Relaxed structures: Im-3m K(110) on Pnma HfSi(110)

2 cells of K(110) on 1 of HfSi(110), with [001] along [001]; the film is strained by +4.2% and −1.6% in the plane and +0.7% along its normal. The learned potential PET-MAD placed the film on the substrate, for up to three pairs of terminations. DFT then relaxed up to 6 Å on each side of the interface, with the rest of the substrate held and the rest of the film rigid, and the same atoms of each slab alone.

The interface (14 Hf, 8 K and 14 Si atoms), relaxed in r2SCAN+rVV10:
36
Lattice="5.2181 0 0 0 7.8175 0 0 0 38.4" pbc="T T F"
Si 0.659 5.686 6.921
Hf 3.254 4.976 7.565
Hf 1.991 0.054 8.054
Si 4.563 7.2 8.179
Si 1.952 2.686 8.47
Hf 4.59 1.875 9.136
Hf 0.633 4.86 9.555
Si 3.315 4.039 10.005
Si 0.682 7.442 10.295
Hf 3.247 6.635 10.691
Hf 1.964 1.833 11.178
Si 4.498 1.013 11.652
Si 1.889 4.419 11.913
Hf 4.564 3.598 12.343
Hf 0.676 6.637 12.85
Si 3.351 5.82 13.285
Si 0.752 1.414 13.537
Hf 3.29 0.586 14.021
Hf 1.978 3.625 14.51
Si 4.549 2.818 14.91
Si 1.915 6.231 15.188
Hf 4.596 5.405 15.683
Hf 0.666 0.598 16.058
Si 3.31 7.598 16.718
Hf 3.257 2.388 17.125
Si 0.698 3.06 17.064
Hf 1.985 5.309 17.608
Si 4.529 4.554 18.333
K 4.817 7.606 19.714
K 1.758 3.339 20.585
K 1.984 6.982 23.761
K 4.503 3.026 24.219
K 1.921 2.989 27.84
K 4.53 6.898 27.84
K 4.532 2.988 31.609
K 1.923 6.896 31.609

The slab of Pnma HfSi(110) alone (14 Hf and 14 Si atoms), relaxed in r2SCAN+rVV10:
28
Lattice="5.2181 0 0 0 7.8175 0 0 0 25.6" pbc="T T F"
Si 0.659 5.686 7.127
Hf 3.254 4.976 7.771
Hf 1.991 0.054 8.26
Si 4.563 7.2 8.385
Si 1.952 2.686 8.677
Hf 4.59 1.875 9.342
Hf 0.633 4.86 9.761
Si 3.315 4.039 10.211
Si 0.682 7.442 10.501
Hf 3.247 6.635 10.898
Hf 1.964 1.833 11.385
Si 4.498 1.013 11.858
Si 1.889 4.419 12.119
Hf 4.564 3.598 12.549
Hf 0.674 6.633 13.066
Si 3.348 5.829 13.486
Si 0.751 1.414 13.749
Hf 3.287 0.593 14.235
Hf 1.989 3.62 14.703
Si 4.562 2.815 15.12
Si 1.926 6.222 15.409
Hf 4.606 5.4 15.857
Hf 0.673 0.588 16.279
Si 3.321 7.599 16.947
Si 0.714 3.06 17.254
Hf 3.28 2.405 17.36
Hf 2.001 5.296 17.839
Si 4.597 4.588 18.472

The strained slab of Im-3m K(110) alone (8 K atoms), relaxed in r2SCAN+rVV10:
8
Lattice="5.2181 0 0 0 7.8175 0 0 0 25.6" pbc="T T F"
K 1.966 3.34 7.207
K 4.571 7.25 7.171
K 1.923 6.998 10.929
K 4.543 3.106 10.953
K 1.915 2.988 14.659
K 4.524 6.897 14.659
K 4.526 2.987 18.429
K 1.917 6.896 18.429

The interface (14 Hf, 8 K and 14 Si atoms), relaxed in r2SCAN+rVV10:
36
Lattice="5.2181 0 0 0 7.8175 0 0 0 38.4" pbc="T T F"
Hf 0.558 3.127 7.205
Si 3.159 2.282 7.311
Si 0.707 5.711 7.553
Hf 3.233 4.872 8.204
Hf 1.944 0.091 8.629
Si 4.516 7.13 8.875
Si 1.917 2.651 9.356
Hf 4.574 1.857 9.752
Hf 0.628 4.856 10.228
Si 3.322 4.045 10.713
Si 0.685 7.429 10.94
Hf 3.244 6.631 11.362
Hf 1.956 1.8 11.891
Si 4.492 1 12.305
Si 1.874 4.413 12.598
Hf 4.552 3.606 13.03
Hf 0.65 6.614 13.54
Si 3.292 5.822 13.971
Si 0.71 1.391 14.206
Hf 3.256 0.571 14.695
Hf 1.969 3.598 15.18
Si 4.538 2.799 15.556
Si 1.921 6.141 16.054
Hf 4.575 5.359 16.273
Hf 0.656 0.603 16.707
Si 3.389 7.574 17.407
Si 0.564 3.171 17.641
Hf 3.188 2.319 17.706
K 2.078 5.424 19.536
K 0.203 1.131 20.374
K 5.025 4.447 23.511
K 2.575 0.471 23.902
K 5.119 0.366 27.53
K 2.51 4.275 27.53
K 2.511 0.365 31.3
K 5.12 4.274 31.3

The slab of Pnma HfSi(110) alone (14 Hf and 14 Si atoms), relaxed in r2SCAN+rVV10:
28
Lattice="5.2181 0 0 0 7.8175 0 0 0 24" pbc="T T F"
Hf 0.558 3.127 6.755
Si 3.159 2.282 6.861
Si 0.707 5.711 7.103
Hf 3.233 4.872 7.753
Hf 1.944 0.091 8.179
Si 4.516 7.13 8.425
Si 1.917 2.651 8.906
Hf 4.574 1.857 9.302
Hf 0.628 4.856 9.778
Si 3.322 4.045 10.263
Si 0.685 7.429 10.489
Hf 3.244 6.631 10.912
Hf 1.956 1.8 11.441
Si 4.492 1 11.855
Si 1.873 4.413 12.151
Hf 4.551 3.607 12.586
Hf 0.65 6.62 13.085
Si 3.298 5.825 13.522
Si 0.707 1.391 13.764
Hf 3.255 0.581 14.232
Hf 1.967 3.6 14.731
Si 4.533 2.8 15.114
Si 1.916 6.15 15.602
Hf 4.569 5.355 15.851
Hf 0.629 0.606 16.275
Si 3.348 7.579 16.928
Si 0.562 3.182 17.181
Hf 3.191 2.326 17.27
